Relaxed structures: GaAs/In0.0625Al0.3125Ga0.625P on GaAs(001)

Each layer is strained to the substrate's lattice, and an alloy is one quasirandom cell.

Bulk In0.0625Al0.3125Ga0.625P, strained in its (001) plane (In0.0625Al0.3125Ga0.625P), relaxed in r2SCAN+rVV10:
{"group": "Pm", "cell": {"a": 7.992, "b": 7.992, "c": 10.606, "beta": 90.0}, "sites": [["Al", "1a", 0.0002, 0, 0.0626], ["Al", "1a", 0.5006, 0, 0.5631], ["Al", "1b", 0.9994, 0.5, 0.562], ["Al", "2c", 0.252, 0.2521, 0.31], ["Ga", "1a", 0.5001, 0, 0.0628], ["Ga", "1b", 0.5, 0.5, 0.0624], ["Ga", "1b", 0.5003, 0.5, 0.5628], ["Ga", "1b", 0, 0.5, 0.062], ["Ga", "2c", 0.252, 0.2521, 0.815], ["Ga", "2c", 0.7477, 0.2521, 0.3101], ["Ga", "2c", 0.748, 0.252, 0.815], ["In", "1a", 0.9999, 0, 0.5624], ["P", "1a", 0.2502, 0, 0.1878], ["P", "1a", 0.262, 0, 0.695], ["P", "1a", 0.7384, 0, 0.6952], ["P", "1a", 0.7499, 0, 0.1871], ["P", "1b", 0.25, 0.5, 0.6874], ["P", "1b", 0.2516, 0.5, 0.1855], ["P", "1b", 0.7484, 0.5, 0.1849], ["P", "1b", 0.7497, 0.5, 0.6877], ["P", "2c", 0.5, 0.2502, 0.4375], ["P", "2c", 0.5001, 0.2515, 0.9399], ["P", "2c", 0.9998, 0.2501, 0.9379], ["P", "2c", 0.9999, 0.2621, 0.4294]]}

A superlattice of the two layers (8 Al, 24 As, 39 Ga, 1 In and 24 P atoms), relaxed in r2SCAN:
96
Lattice="7.9917 0 0 0 7.9917 0 0 0 32.8612" pbc="T T T"
Ga 3.998 0 0.686
Ga 7.988 0 0.701
Ga 3.999 3.996 0.689
Ga 7.988 3.996 0.686
As 2 0 2.105
As 5.99 0 2.109
As 1.997 3.996 2.103
As 5.994 3.996 2.107
Ga 1.998 1.999 3.518
Ga 5.993 1.999 3.52
Ga 1.998 5.992 3.518
Ga 5.993 5.993 3.52
As 0 1.997 4.934
As 3.995 1.999 4.934
As 0 5.994 4.934
As 3.995 5.993 4.934
Ga 3.995 0 6.349
Ga 0 3.996 6.349
Ga 3.996 3.996 6.349
Ga 0 0 6.35
As 1.998 0 7.765
As 5.993 0 7.765
As 1.998 3.996 7.764
As 5.993 3.996 7.764
Ga 1.999 1.999 9.179
Ga 5.993 1.999 9.179
Ga 1.999 5.993 9.179
Ga 5.993 5.993 9.179
As 0 2 10.592
As 3.996 1.999 10.595
As 0 5.992 10.592
As 3.996 5.993 10.595
Ga 0 0 12.003
Ga 3.996 0 12.01
Ga 0 3.996 12.01
Ga 3.996 3.996 12.012
As 1.994 0 13.419
As 5.998 0 13.418
As 1.997 3.996 13.426
As 5.995 3.996 13.425
Ga 1.994 1.995 14.838
Ga 5.999 1.995 14.836
Ga 1.994 5.996 14.838
Ga 5.999 5.997 14.836
As 3.997 1.988 16.241
As 3.997 6.004 16.24
As 7.991 1.99 16.26
As 7.991 6.002 16.26
Ga 3.996 3.996 17.632
Al 0.002 0 17.689
Ga 3.997 0 17.673
Ga 0 3.996 17.664
P 2.004 0 19.008
P 5.989 0 19
P 2.02 3.996 18.964
P 5.972 3.996 18.958
Al 2.017 2.019 20.297
Ga 5.97 2.019 20.299
Al 2.017 5.973 20.297
Ga 5.97 5.973 20.299
P 0 2.098 21.562
P 0 5.894 21.562
P 3.994 2 21.655
P 3.994 5.992 21.655
In 0 0 22.976
Al 4 0 22.986
Ga 3.998 3.996 22.984
Al 7.987 3.996 22.973
P 1.998 3.996 24.304
P 5.992 3.996 24.307
P 2.096 0 24.389
P 5.9 0 24.39
Ga 2.017 2.017 25.662
Ga 5.975 2.017 25.662
Ga 2.017 5.975 25.662
Ga 5.975 5.975 25.662
P -0.001 2.001 26.96
P 3.997 2.019 26.997
P -0.001 5.99 26.96
P 3.997 5.973 26.997
Al 0.001 0 28.275
Ga 3.997 0 28.289
Ga 0 3.996 28.281
Ga 3.996 3.996 28.322
P 1.994 0 29.602
P 5.998 0 29.595
P 1.989 3.996 29.621
P 6.003 3.996 29.614
Al 1.993 1.994 30.92
Ga 5.997 1.995 30.922
Al 1.993 5.997 30.92
Ga 5.997 5.997 30.922
P 3.996 1.998 32.229
P 7.991 1.991 32.24
P 3.996 5.993 32.229
P 7.991 6.001 32.24
